Relaxed structures from a DFT study of the fcc Cu(111) / L12 Al3Sc(111) junction

They can include metastable forms and reference structures, such as a clean host or a free molecule. Learned potentials proposed many of the starting structures, and made any amorphous part.

The stack (Al45Cu80Sc15), relaxed in r2SCAN under constraints:
140
Lattice="10.0618 0 0 -5.0309 8.7138 0 0 0 33" pbc="T T F"
Cu 0 1.452 6.5
Cu 2.515 1.452 6.5
Cu 5.031 1.452 6.5
Cu 7.546 1.452 6.5
Cu -1.258 3.631 6.5
Cu 1.258 3.631 6.5
Cu 3.773 3.631 6.5
Cu 6.289 3.631 6.5
Cu -2.515 5.809 6.5
Cu 0 5.809 6.5
Cu 2.515 5.809 6.5
Cu 5.031 5.809 6.5
Cu -3.773 7.988 6.5
Cu -1.258 7.988 6.5
Cu 1.258 7.988 6.5
Cu 3.773 7.988 6.5
Cu 1.258 0.726 8.572
Cu 3.773 0.726 8.572
Cu 6.289 0.726 8.572
Cu 8.804 0.726 8.572
Cu 0 2.905 8.572
Cu 2.515 2.905 8.572
Cu 5.031 2.905 8.572
Cu 7.546 2.905 8.572
Cu -1.258 5.083 8.572
Cu 1.258 5.083 8.572
Cu 3.773 5.083 8.572
Cu 6.289 5.083 8.572
Cu -2.515 7.261 8.572
Cu 0 7.261 8.572
Cu 2.515 7.261 8.572
Cu 5.031 7.261 8.572
Cu 7.543 0.005 10.633
Cu 1.259 2.175 10.645
Cu 3.782 2.173 10.634
Cu 6.288 2.175 10.635
Cu 8.806 2.169 10.634
Cu 2.515 4.345 10.625
Cu 7.541 4.346 10.634
Cu -0.007 4.358 10.624
Cu 5.035 4.357 10.634
Cu -1.258 6.531 10.645
Cu 1.266 6.536 10.625
Cu 3.772 6.533 10.645
Cu 6.289 6.53 10.64
Cu -2.514 8.711 10.64
Cu -0.005 8.712 10.634
Cu 5.03 8.712 10.641
Cu 0.015 1.437 12.729
Cu 5.044 1.426 12.719
Cu 2.541 1.454 12.702
Cu 7.557 1.466 12.717
Cu -1.256 3.61 12.686
Cu 3.785 3.631 12.684
Cu 6.265 3.622 12.718
Cu 1.22 3.65 12.696
Cu -2.519 5.775 12.704
Cu 0.041 5.821 12.697
Cu 2.512 5.758 12.699
Cu 5.03 5.819 12.727
Cu -3.773 7.98 12.707
Cu -1.272 7.973 12.727
Cu 1.247 7.987 12.686
Cu 3.75 7.999 12.703
Cu 2.46 2.99 14.675
Cu -1.151 5.079 14.68
Cu 2.465 7.161 14.686
Cu 1.366 0.733 14.784
Cu 3.787 0.696 14.85
Cu 6.397 0.7 14.779
Cu 4.962 2.817 14.783
Cu -0.024 2.865 14.827
Cu 7.51 3.005 14.778
Cu 3.817 5.069 14.823
Cu 6.257 5.083 14.85
Cu -2.557 7.158 14.783
Cu -0.018 7.296 14.819
Cu 4.964 7.343 14.779
Cu 8.823 0.75 14.851
Cu 1.258 5.078 15.059
Al 0.357 0.726 16.968
Al 5.387 0.752 16.965
Al 7.988 2.127 16.966
Al 5.49 3.689 16.966
Al 5.492 6.498 16.966
Al -2.075 8.058 16.963
Sc 2.931 2.202 17.085
Al 0.448 3.688 17.082
Sc -2.083 5.09 17.086
Al 2.879 5.098 17.079
Al 0.447 6.496 17.079
Sc 2.926 7.989 17.088
Al 2.084 0.732 19.382
Al 7.114 0.743 19.383
Sc -0.426 2.18 19.396
Al 4.622 2.196 19.382
Al 2.098 3.637 19.406
Al 7.125 3.63 19.383
Al -0.425 5.093 19.406
Sc 4.62 5.095 19.396
Al -2.936 6.558 19.382
Al 2.097 6.551 19.406
Sc -0.427 8.007 19.394
Al 4.623 7.992 19.383
Sc 6.288 2.189 21.731
Sc 1.257 5.094 21.741
Sc -3.773 7.999 21.732
Al 3.769 0.744 21.761
Al 8.799 0.73 21.762
Al 1.255 2.187 21.766
Al -1.26 3.639 21.767
Al 3.775 3.641 21.767
Al 6.295 5.094 21.761
Al -1.26 6.549 21.766
Al 3.775 6.546 21.767
Al 1.254 8.001 21.766
Al 0.419 0.737 24.127
Al 5.45 0.737 24.127
Sc 2.935 2.189 24.127
Al 7.965 2.189 24.127
Al 0.419 3.642 24.127
Al 5.45 3.642 24.127
Sc -2.096 5.094 24.127
Al 2.935 5.094 24.127
Al 0.419 6.546 24.127
Al 5.45 6.546 24.127
Al -2.096 7.999 24.127
Sc 2.935 7.999 24.127
Al 2.096 0.737 26.482
Al 7.127 0.737 26.482
Sc -0.419 2.189 26.482
Al 4.612 2.189 26.482
Al 2.096 3.642 26.482
Al 7.127 3.642 26.482
Al -0.419 5.094 26.482
Sc 4.612 5.094 26.482
Al -2.935 6.546 26.482
Al 2.096 6.546 26.482
Sc -0.419 7.999 26.482
Al 4.612 7.999 26.482

The stack (Al45Cu80Sc15), relaxed in r2SCAN under constraints:
140
Lattice="10.0618 0 0 -5.0309 8.7138 0 0 0 33" pbc="T T F"
Cu 0 1.452 6.5
Cu 2.515 1.452 6.5
Cu 5.031 1.452 6.5
Cu 7.546 1.452 6.5
Cu -1.258 3.631 6.5
Cu 1.258 3.631 6.5
Cu 3.773 3.631 6.5
Cu 6.289 3.631 6.5
Cu -2.515 5.809 6.5
Cu 0 5.809 6.5
Cu 2.515 5.809 6.5
Cu 5.031 5.809 6.5
Cu -3.773 7.988 6.5
Cu -1.258 7.988 6.5
Cu 1.258 7.988 6.5
Cu 3.773 7.988 6.5
Cu 1.258 0.726 8.572
Cu 3.773 0.726 8.572
Cu 6.289 0.726 8.572
Cu 8.804 0.726 8.572
Cu 0 2.905 8.572
Cu 2.515 2.905 8.572
Cu 5.031 2.905 8.572
Cu 7.546 2.905 8.572
Cu -1.258 5.083 8.572
Cu 1.258 5.083 8.572
Cu 3.773 5.083 8.572
Cu 6.289 5.083 8.572
Cu -2.515 7.261 8.572
Cu 0 7.261 8.572
Cu 2.515 7.261 8.572
Cu 5.031 7.261 8.572
Cu 1.257 2.169 10.624
Cu 3.778 2.181 10.631
Cu 6.284 2.168 10.637
Cu 8.796 2.182 10.622
Cu 0.006 4.358 10.629
Cu 2.512 4.356 10.646
Cu 5.031 4.351 10.645
Cu 7.545 4.352 10.648
Cu -1.262 6.535 10.636
Cu 1.254 6.542 10.631
Cu 3.771 6.534 10.64
Cu 6.288 6.531 10.636
Cu -2.508 8.708 10.634
Cu -0.002 8.71 10.636
Cu 2.516 8.705 10.637
Cu 5.029 8.71 10.642
Cu 5.005 1.448 12.713
Cu 7.555 1.436 12.689
Cu -0.04 1.474 12.681
Cu 2.534 1.456 12.678
Cu -1.221 3.641 12.704
Cu 1.254 3.58 12.708
Cu 3.766 3.642 12.728
Cu 6.287 3.593 12.716
Cu -2.532 5.8 12.718
Cu -0.005 5.812 12.687
Cu 2.49 5.825 12.698
Cu 5.031 5.804 12.708
Cu -3.757 7.985 12.695
Cu -1.248 7.965 12.726
Cu 1.264 8.005 12.717
Cu 3.787 7.972 12.735
Cu 1.213 0.813 14.631
Cu 7.658 2.9 14.721
Cu 1.22 4.986 14.697
Cu 3.715 0.644 14.801
Cu 8.805 0.683 14.83
Cu 6.261 0.845 14.75
Cu 6.258 4.986 14.78
Cu -1.268 5.134 14.78
Cu 3.703 5.174 14.759
Cu -2.517 7.249 14.846
Cu 0.099 7.246 14.794
Cu 2.519 7.301 14.85
Cu 5.131 7.264 14.812
Cu 2.554 2.883 14.855
Cu 4.984 2.921 14.851
Cu 0 2.905 15.051
Al 6.627 0.026 16.969
Al 4.117 1.601 16.978
Al 4.132 4.398 16.979
Al -3.446 5.97 16.953
Al -0.992 7.38 16.956
Al 4.04 7.357 16.971
Sc 1.571 0.114 17.073
Al 9.137 1.6 17.078
Al 1.532 3.015 17.089
Sc 6.617 2.998 17.097
Al -0.91 4.391 17.062
Sc 1.569 5.899 17.092
Al 3.259 0.104 19.379
Sc 8.275 0.09 19.397
Al 0.738 1.547 19.404
Al 5.763 1.537 19.388
Sc 3.261 3.005 19.404
Al 8.279 3.002 19.407
Al 0.738 4.46 19.407
Al 5.767 4.469 19.385
Sc -1.786 5.914 19.387
Al 3.265 5.904 19.386
Al 0.722 7.364 19.383
Al 5.757 7.358 19.378
Sc 4.927 0.098 21.732
Sc -0.102 3.003 21.741
Sc 4.929 5.909 21.733
Al 9.958 0.096 21.765
Al 2.414 1.549 21.767
Al 7.442 1.548 21.768
Al 4.935 3.004 21.764
Al 2.415 4.457 21.769
Al 7.443 4.46 21.766
Al -0.107 5.91 21.765
Al -2.622 7.367 21.76
Al 2.409 7.354 21.763
Sc 1.575 0.099 24.128
Al 6.606 0.099 24.128
Al 4.09 1.551 24.128
Al 9.121 1.551 24.128
Al 1.575 3.004 24.128
Sc 6.606 3.004 24.128
Al -0.941 4.456 24.128
Al 4.09 4.456 24.128
Sc 1.575 5.908 24.128
Al 6.606 5.908 24.128
Al -0.941 7.36 24.128
Al 4.09 7.36 24.128
Al 3.252 0.099 26.483
Sc 8.283 0.099 26.483
Al 0.736 1.551 26.483
Al 5.767 1.551 26.483
Sc 3.252 3.004 26.483
Al 8.283 3.004 26.483
Al 0.736 4.456 26.483
Al 5.767 4.456 26.483
Sc -1.779 5.908 26.483
Al 3.252 5.908 26.483
Al 0.736 7.36 26.483
Al 5.767 7.36 26.483

The stack (Al45Cu80Sc15), relaxed in r2SCAN under constraints:
140
Lattice="10.0618 0 0 -5.0309 8.7138 0 0 0 33" pbc="T T F"
Cu 0 1.452 6.5
Cu 2.515 1.452 6.5
Cu 5.031 1.452 6.5
Cu 7.546 1.452 6.5
Cu -1.258 3.631 6.5
Cu 1.258 3.631 6.5
Cu 3.773 3.631 6.5
Cu 6.289 3.631 6.5
Cu -2.515 5.809 6.5
Cu 0 5.809 6.5
Cu 2.515 5.809 6.5
Cu 5.031 5.809 6.5
Cu -3.773 7.988 6.5
Cu -1.258 7.988 6.5
Cu 1.258 7.988 6.5
Cu 3.773 7.988 6.5
Cu 1.258 0.726 8.572
Cu 3.773 0.726 8.572
Cu 6.289 0.726 8.572
Cu 8.804 0.726 8.572
Cu 0 2.905 8.572
Cu 2.515 2.905 8.572
Cu 5.031 2.905 8.572
Cu 7.546 2.905 8.572
Cu -1.258 5.083 8.572
Cu 1.258 5.083 8.572
Cu 3.773 5.083 8.572
Cu 6.289 5.083 8.572
Cu -2.515 7.261 8.572
Cu 0 7.261 8.572
Cu 2.515 7.261 8.572
Cu 5.031 7.261 8.572
Cu 2.514 0.002 10.636
Cu -1.249 2.175 10.635
Cu 1.259 2.174 10.635
Cu 3.773 2.169 10.633
Cu 6.293 2.175 10.65
Cu 2.508 4.346 10.63
Cu 7.545 4.342 10.624
Cu 0.004 4.354 10.639
Cu 5.027 4.355 10.63
Cu -3.766 6.535 10.622
Cu -1.256 6.529 10.642
Cu 1.257 6.53 10.635
Cu 3.774 6.529 10.643
Cu 0.001 8.71 10.639
Cu 2.519 8.711 10.646
Cu 5.023 8.711 10.631
Cu 0.014 1.422 12.71
Cu 5.043 1.436 12.715
Cu 2.529 1.458 12.723
Cu 7.583 1.461 12.715
Cu -1.258 3.633 12.692
Cu 1.236 3.614 12.722
Cu 3.763 3.611 12.681
Cu 6.258 3.644 12.717
Cu -2.521 5.758 12.683
Cu 0.008 5.817 12.727
Cu 2.507 5.778 12.69
Cu 5.077 5.823 12.696
Cu -3.795 7.989 12.682
Cu -1.271 7.987 12.704
Cu 1.258 7.98 12.708
Cu 3.763 7.961 12.736
Cu -2.587 7.172 14.65
Cu 3.864 5.094 14.653
Cu 1.359 0.704 14.782
Cu 3.799 0.711 14.844
Cu 6.391 0.75 14.754
Cu -0.099 2.816 14.751
Cu 4.966 2.871 14.791
Cu 2.47 2.971 14.816
Cu 7.485 2.987 14.752
Cu 1.239 5.047 14.843
Cu -1.22 5.104 14.792
Cu 2.458 7.153 14.781
Cu -0.05 7.326 14.819
Cu 8.829 0.657 14.85
Cu 5.014 7.278 14.888
Cu 6.285 5.065 15.046
Al 0.441 0.54 16.993
Al 5.468 0.513 16.955
Al 3.034 1.956 16.958
Al 0.567 3.493 16.957
Al 0.531 6.323 16.959
Al 3.061 7.86 16.989
Sc 8.053 2.004 17.104
Al 5.585 3.493 17.058
Al -2.072 4.884 17.059
Sc 3.035 4.901 17.08
Al 5.552 6.321 17.105
Sc -2.021 7.794 17.079
Al 2.174 0.549 19.382
Al 7.199 0.534 19.388
Al -0.317 2.002 19.389
Sc 4.695 1.987 19.387
Al 2.186 3.439 19.379
Al 7.215 3.444 19.406
Sc -0.326 4.898 19.388
Al 4.694 4.899 19.405
Al -2.847 6.356 19.405
Al 2.179 6.361 19.383
Al -0.326 7.796 19.378
Sc 4.69 7.814 19.412
Sc 1.346 1.995 21.732
Sc 6.376 4.899 21.741
Sc 1.343 7.803 21.733
Al 3.857 0.536 21.76
Al 8.886 0.55 21.766
Al 6.371 1.992 21.766
Al -1.167 3.449 21.767
Al 3.859 3.444 21.765
Al 1.35 4.899 21.76
Al -1.168 6.352 21.765
Al 3.856 6.351 21.769
Al -3.686 7.806 21.769
Al 0.506 0.542 24.128
Al 5.537 0.542 24.128
Al 3.022 1.995 24.128
Sc 8.053 1.995 24.128
Al 0.506 3.447 24.128
Al 5.537 3.447 24.128
Al -2.009 4.899 24.128
Sc 3.022 4.899 24.128
Al 0.506 6.352 24.128
Al 5.537 6.352 24.128
Sc -2.009 7.804 24.128
Al 3.022 7.804 24.128
Al 2.183 0.542 26.483
Al 7.214 0.542 26.483
Al -0.332 1.995 26.483
Sc 4.699 1.995 26.483
Al 2.183 3.447 26.483
Al 7.214 3.447 26.483
Sc -0.332 4.899 26.483
Al 4.699 4.899 26.483
Al -2.848 6.352 26.483
Al 2.183 6.352 26.483
Al -0.332 7.804 26.483
Sc 4.699 7.804 26.483

The stack (Al45Cu80Sc15), relaxed in r2SCAN under constraints:
140
Lattice="10.0618 0 0 -5.0309 8.7138 0 0 0 33" pbc="T T F"
Cu 0 1.452 6.5
Cu 2.515 1.452 6.5
Cu 5.031 1.452 6.5
Cu 7.546 1.452 6.5
Cu -1.258 3.631 6.5
Cu 1.258 3.631 6.5
Cu 3.773 3.631 6.5
Cu 6.289 3.631 6.5
Cu -2.515 5.809 6.5
Cu 0 5.809 6.5
Cu 2.515 5.809 6.5
Cu 5.031 5.809 6.5
Cu -3.773 7.988 6.5
Cu -1.258 7.988 6.5
Cu 1.258 7.988 6.5
Cu 3.773 7.988 6.5
Cu 1.258 0.726 8.572
Cu 3.773 0.726 8.572
Cu 6.289 0.726 8.572
Cu 8.804 0.726 8.572
Cu 0 2.905 8.572
Cu 2.515 2.905 8.572
Cu 5.031 2.905 8.572
Cu 7.546 2.905 8.572
Cu -1.258 5.083 8.572
Cu 1.258 5.083 8.572
Cu 3.773 5.083 8.572
Cu 6.289 5.083 8.572
Cu -2.515 7.261 8.572
Cu 0 7.261 8.572
Cu 2.515 7.261 8.572
Cu 5.031 7.261 8.572
Cu 0.009 0.001 10.617
Cu 5.022 0.003 10.617
Cu 7.548 0.003 10.629
Cu 1.259 2.175 10.65
Cu 3.773 2.174 10.65
Cu 6.294 2.177 10.64
Cu 8.797 2.177 10.644
Cu 2.514 4.343 10.618
Cu -0.004 4.356 10.64
Cu 5.036 4.357 10.645
Cu 7.546 4.354 10.629
Cu -1.256 6.525 10.645
Cu 1.251 6.53 10.63
Cu 3.778 6.527 10.63
Cu 6.288 6.527 10.64
Cu -2.516 8.71 10.65
Cu -0.01 1.436 12.701
Cu 5.043 1.438 12.708
Cu -1.27 3.632 12.704
Cu 1.26 3.637 12.708
Cu 3.767 3.637 12.7
Cu 6.301 3.629 12.704
Cu -2.516 5.792 12.705
Cu 2.511 5.767 12.656
Cu -3.788 7.976 12.707
Cu -1.243 7.979 12.7
Cu 1.227 8.004 12.654
Cu 3.808 7.995 12.654
Cu 2.516 1.444 12.75
Cu 7.542 1.43 12.752
Cu 0.013 5.804 12.752
Cu 5.023 5.811 12.753
Cu 2.513 7.261 14.513
Cu -0.01 2.898 14.686
Cu 5.026 2.912 14.685
Cu -2.508 7.264 14.684
Cu 1.236 0.714 14.825
Cu 3.797 0.708 14.825
Cu 2.516 2.914 14.826
Cu 7.546 2.877 14.825
Cu -1.246 5.09 14.826
Cu 6.28 5.085 14.825
Cu 6.298 0.699 14.92
Cu 8.79 0.679 14.871
Cu 1.276 5.097 14.912
Cu 3.746 5.114 14.866
Cu 0.043 7.257 14.87
Cu 5.006 7.254 14.914
Al 7.565 1.431 17.008
Al 2.534 4.319 17.002
Al -0.001 5.78 17.005
Al 5.043 5.768 17.002
Sc 2.527 7.23 17.046
Al -5.017 8.694 17.008
Al -0.001 8.682 17.011
Sc 2.527 1.419 17.133
Al 5.059 2.841 17.067
Al 0.026 2.893 17.068
Sc 7.558 4.325 17.135
Al -2.529 7.223 17.066
Al 4.214 1.411 19.42
Sc 9.236 1.424 19.422
Al 1.69 2.885 19.42
Al 6.721 2.859 19.422
Al -0.816 4.333 19.421
Sc 4.204 4.32 19.418
Al 1.687 5.778 19.387
Al 6.704 5.78 19.421
Sc -0.835 7.228 19.421
Al 4.202 7.229 19.388
Al -3.357 8.676 19.42
Al 1.687 8.68 19.389
Al 0.848 1.421 21.789
Sc 5.882 1.416 21.757
Al 3.366 2.872 21.789
Al 8.397 2.872 21.79
Sc 0.852 4.328 21.757
Al 5.878 4.323 21.789
Al -1.667 5.777 21.79
Al 3.361 5.783 21.781
Al 0.855 7.229 21.781
Sc 5.876 7.229 21.757
Al -1.667 8.68 21.79
Al 3.361 8.675 21.782
Sc 2.527 1.42 24.149
Al 7.558 1.42 24.149
Al 0.011 2.872 24.149
Al 5.042 2.872 24.149
Al 2.527 4.324 24.149
Sc 7.558 4.324 24.149
Al 0.011 5.777 24.149
Al 5.042 5.777 24.149
Al -2.504 7.229 24.149
Sc 2.527 7.229 24.149
Al 0.011 8.681 24.149
Al 5.042 8.681 24.149
Al 4.204 1.42 26.504
Sc 9.235 1.42 26.504
Al 1.688 2.872 26.504
Al 6.719 2.872 26.504
Al -0.827 4.324 26.504
Sc 4.204 4.324 26.504
Al 1.688 5.777 26.504
Al 6.719 5.777 26.504
Sc -0.827 7.229 26.504
Al 4.204 7.229 26.504
Al -3.343 8.681 26.504
Al 1.688 8.681 26.504

The stack (Al45Cu79Sc15), relaxed in r2SCAN under constraints:
139
Lattice="10.0618 0 0 -5.0309 8.7138 0 0 0 33" pbc="T T F"
Cu 0 1.452 6.5
Cu 2.515 1.452 6.5
Cu 5.031 1.452 6.5
Cu 7.546 1.452 6.5
Cu -1.258 3.631 6.5
Cu 1.258 3.631 6.5
Cu 3.773 3.631 6.5
Cu 6.289 3.631 6.5
Cu -2.515 5.809 6.5
Cu 0 5.809 6.5
Cu 2.515 5.809 6.5
Cu 5.031 5.809 6.5
Cu -3.773 7.988 6.5
Cu -1.258 7.988 6.5
Cu 1.258 7.988 6.5
Cu 3.773 7.988 6.5
Cu 1.258 0.726 8.572
Cu 3.773 0.726 8.572
Cu 6.289 0.726 8.572
Cu 8.804 0.726 8.572
Cu 0 2.905 8.572
Cu 2.515 2.905 8.572
Cu 5.031 2.905 8.572
Cu 7.546 2.905 8.572
Cu -1.258 5.083 8.572
Cu 1.258 5.083 8.572
Cu 3.773 5.083 8.572
Cu 6.289 5.083 8.572
Cu -2.515 7.261 8.572
Cu 0 7.261 8.572
Cu 2.515 7.261 8.572
Cu 5.031 7.261 8.572
Cu 1.257 2.174 10.64
Cu 3.774 2.174 10.64
Cu 6.297 2.174 10.627
Cu 8.796 2.173 10.631
Cu -0.004 4.359 10.627
Cu 2.513 4.362 10.628
Cu 5.034 4.359 10.631
Cu 7.546 4.353 10.613
Cu -1.253 6.525 10.631
Cu 6.284 6.524 10.626
Cu -2.516 8.708 10.64
Cu 0.01 8.707 10.628
Cu 5.023 8.702 10.628
Cu 1.26 6.536 10.657
Cu 3.768 6.53 10.657
Cu 2.519 8.704 10.657
Cu -0.02 1.418 12.678
Cu 2.516 1.443 12.722
Cu 5.053 1.43 12.683
Cu 7.545 1.428 12.734
Cu -1.269 3.629 12.673
Cu 1.259 3.647 12.683
Cu 6.299 3.628 12.673
Cu 3.759 3.652 12.677
Cu -2.515 5.79 12.673
Cu 0.015 5.807 12.733
Cu 5.018 5.809 12.733
Cu -3.797 7.968 12.683
Cu -1.225 7.976 12.678
Cu 2.503 5.82 12.763
Cu 1.281 7.98 12.765
Cu 3.762 7.958 12.764
Cu -0.014 2.882 14.642
Cu 5.021 2.919 14.642
Cu -2.495 7.257 14.64
Cu 1.237 0.707 14.781
Cu 3.798 0.709 14.781
Cu 8.768 0.657 14.833
Cu 2.512 2.922 14.781
Cu 7.541 2.882 14.782
Cu -1.242 5.083 14.782
Cu 3.738 5.14 14.831
Cu 6.279 5.089 14.781
Cu 0.071 7.253 14.833
Cu 6.299 0.701 14.874
Cu 1.269 5.095 14.872
Cu 5.011 7.254 14.873
Sc 2.518 7.252 16.665
Al 0 0.007 16.933
Al 7.566 1.449 16.933
Al 2.536 4.341 16.931
Al -0.011 5.808 16.934
Al 5.031 5.782 16.933
Al -0.011 8.693 16.935
Al 0.025 2.931 17.012
Al 5.057 2.854 17.012
Al -2.553 7.249 17.01
Sc 2.52 1.441 17.07
Sc 7.551 4.346 17.074
Al 1.692 5.82 19.245
Al 4.172 7.251 19.245
Al 1.692 8.682 19.245
Al 4.212 1.426 19.341
Sc -0.827 1.458 19.345
Al 1.685 2.915 19.341
Al 6.716 2.873 19.343
Sc 4.204 4.33 19.344
Al -0.818 4.361 19.342
Al 6.688 5.804 19.342
Sc -0.857 7.251 19.344
Al -3.373 8.697 19.341
Al 0.84 1.443 21.704
Sc 5.879 1.431 21.664
Al -1.671 2.893 21.706
Al 3.36 2.895 21.705
Al 5.87 4.345 21.705
Sc 0.848 4.356 21.664
Al -1.674 5.8 21.706
Al 3.35 5.81 21.68
Al 0.854 7.251 21.678
Sc 5.861 7.251 21.663
Al -1.674 8.701 21.705
Al 3.35 8.691 21.68
Sc 2.519 1.442 24.059
Al 7.55 1.442 24.059
Al 0.004 2.894 24.059
Al 5.034 2.894 24.059
Al 2.519 4.346 24.059
Sc 7.55 4.346 24.059
Al 0.004 5.798 24.059
Al 5.034 5.798 24.059
Al -2.512 7.251 24.059
Sc 2.519 7.251 24.059
Al 0.004 8.703 24.059
Al 5.034 8.703 24.059
Al 4.196 1.442 26.413
Sc 9.227 1.442 26.413
Al 1.68 2.894 26.413
Al 6.711 2.894 26.413
Al -0.835 4.346 26.413
Sc 4.196 4.346 26.413
Al 1.68 5.798 26.413
Al 6.711 5.798 26.413
Sc -0.835 7.251 26.413
Al 4.196 7.251 26.413
Al -3.35 8.703 26.413
Al 1.68 8.703 26.413

The stack (Al45Cu78Sc15), relaxed in r2SCAN under constraints:
138
Lattice="10.0618 0 0 -5.0309 8.7138 0 0 0 33" pbc="T T F"
Cu 0 1.452 6.5
Cu 2.515 1.452 6.5
Cu 5.031 1.452 6.5
Cu 7.546 1.452 6.5
Cu -1.258 3.631 6.5
Cu 1.258 3.631 6.5
Cu 3.773 3.631 6.5
Cu 6.289 3.631 6.5
Cu -2.515 5.809 6.5
Cu 0 5.809 6.5
Cu 2.515 5.809 6.5
Cu 5.031 5.809 6.5
Cu -3.773 7.988 6.5
Cu -1.258 7.988 6.5
Cu 1.258 7.988 6.5
Cu 3.773 7.988 6.5
Cu 1.258 0.726 8.572
Cu 3.773 0.726 8.572
Cu 6.289 0.726 8.572
Cu 8.804 0.726 8.572
Cu 0 2.905 8.572
Cu 2.515 2.905 8.572
Cu 5.031 2.905 8.572
Cu 7.546 2.905 8.572
Cu -1.258 5.083 8.572
Cu 1.258 5.083 8.572
Cu 3.773 5.083 8.572
Cu 6.289 5.083 8.572
Cu -2.515 7.261 8.572
Cu 0 7.261 8.572
Cu 2.515 7.261 8.572
Cu 5.031 7.261 8.572
Cu 0.024 0.009 10.63
Cu 7.564 0.002 10.637
Cu 1.258 2.184 10.622
Cu 3.764 2.169 10.613
Cu 6.279 2.181 10.648
Cu 8.799 2.178 10.63
Cu 5.035 4.338 10.649
Cu 2.517 4.359 10.616
Cu 1.253 6.526 10.637
Cu 3.787 6.541 10.636
Cu 6.291 6.522 10.633
Cu -2.505 8.702 10.616
Cu 0.006 8.705 10.62
Cu 7.529 4.343 10.669
Cu -0.017 4.351 10.652
Cu -1.264 6.516 10.652
Cu 2.485 1.422 12.67
Cu -0.009 1.506 12.686
Cu 4.982 1.45 12.673
Cu 7.519 1.476 12.706
Cu 3.759 3.582 12.674
Cu 1.266 3.663 12.681
Cu 2.55 5.824 12.677
Cu 5.045 5.759 12.708
Cu -3.724 7.941 12.683
Cu -1.225 7.963 12.684
Cu 1.297 7.993 12.675
Cu 3.859 8.025 12.698
Cu -1.313 3.629 12.75
Cu -2.53 5.755 12.757
Cu -0.026 5.782 12.756
Cu 6.247 3.592 12.864
Cu 1.116 0.638 14.692
Cu 3.679 0.722 14.742
Cu 6.147 0.852 14.7
Cu 2.475 2.818 14.726
Cu 0.01 3.125 14.726
Cu 3.817 4.893 14.712
Cu -2.322 7.16 14.742
Cu 0.136 7.281 14.745
Cu 2.684 7.353 14.704
Cu 8.746 0.872 14.779
Cu 1.358 5.184 14.763
Cu 5.132 7.128 14.779
Cu 7.555 2.943 14.982
Cu 6.339 5.056 14.954
Sc 4.502 2.604 16.696
Sc -0.717 5.4 16.688
Al 1.886 3.986 16.831
Al -0.614 8.359 16.83
Al 1.991 1.146 16.855
Al 6.998 1.109 16.914
Al -0.673 2.491 16.92
Al 4.448 5.522 16.909
Al 1.802 6.848 16.864
Al -3.217 6.906 16.92
Sc 4.41 8.362 17.024
Al 6.928 3.99 17.077
Al 3.599 1.111 19.177
Al 6.063 2.546 19.235
Al -1.448 4.021 19.235
Al 3.567 3.995 19.187
Al 1.026 5.434 19.178
Al -1.456 6.902 19.188
Al 8.595 1.105 19.275
Sc 1.06 2.536 19.262
Sc 6.069 5.477 19.32
Al 3.54 6.882 19.262
Sc 1.06 8.347 19.263
Al -3.942 8.37 19.264
Al 0.225 1.1 21.628
Al 5.247 1.095 21.614
Al 2.744 2.546 21.602
Sc 7.761 2.551 21.591
Al 0.216 4 21.613
Al 5.239 3.991 21.622
Sc 2.724 5.441 21.574
Al -2.288 5.454 21.62
Al 0.211 6.892 21.603
Al 5.243 6.912 21.635
Sc -2.285 8.359 21.574
Al 2.723 8.352 21.627
Al 1.894 1.095 23.979
Al 6.924 1.095 23.979
Al -0.622 2.547 23.979
Sc 4.409 2.547 23.979
Al 1.894 3.999 23.979
Al 6.924 3.999 23.979
Sc -0.622 5.451 23.979
Al 4.409 5.451 23.979
Al -3.137 6.904 23.979
Al 1.894 6.904 23.979
Al -0.622 8.356 23.979
Sc 4.409 8.356 23.979
Al 3.57 1.095 26.333
Al 8.601 1.095 26.333
Sc 1.055 2.547 26.333
Al 6.086 2.547 26.333
Al -1.46 3.999 26.333
Al 3.57 3.999 26.333
Al 1.055 5.451 26.333
Sc 6.086 5.451 26.333
Al -1.46 6.904 26.333
Al 3.57 6.904 26.333
Al -3.976 8.356 26.333
Sc 1.055 8.356 26.333
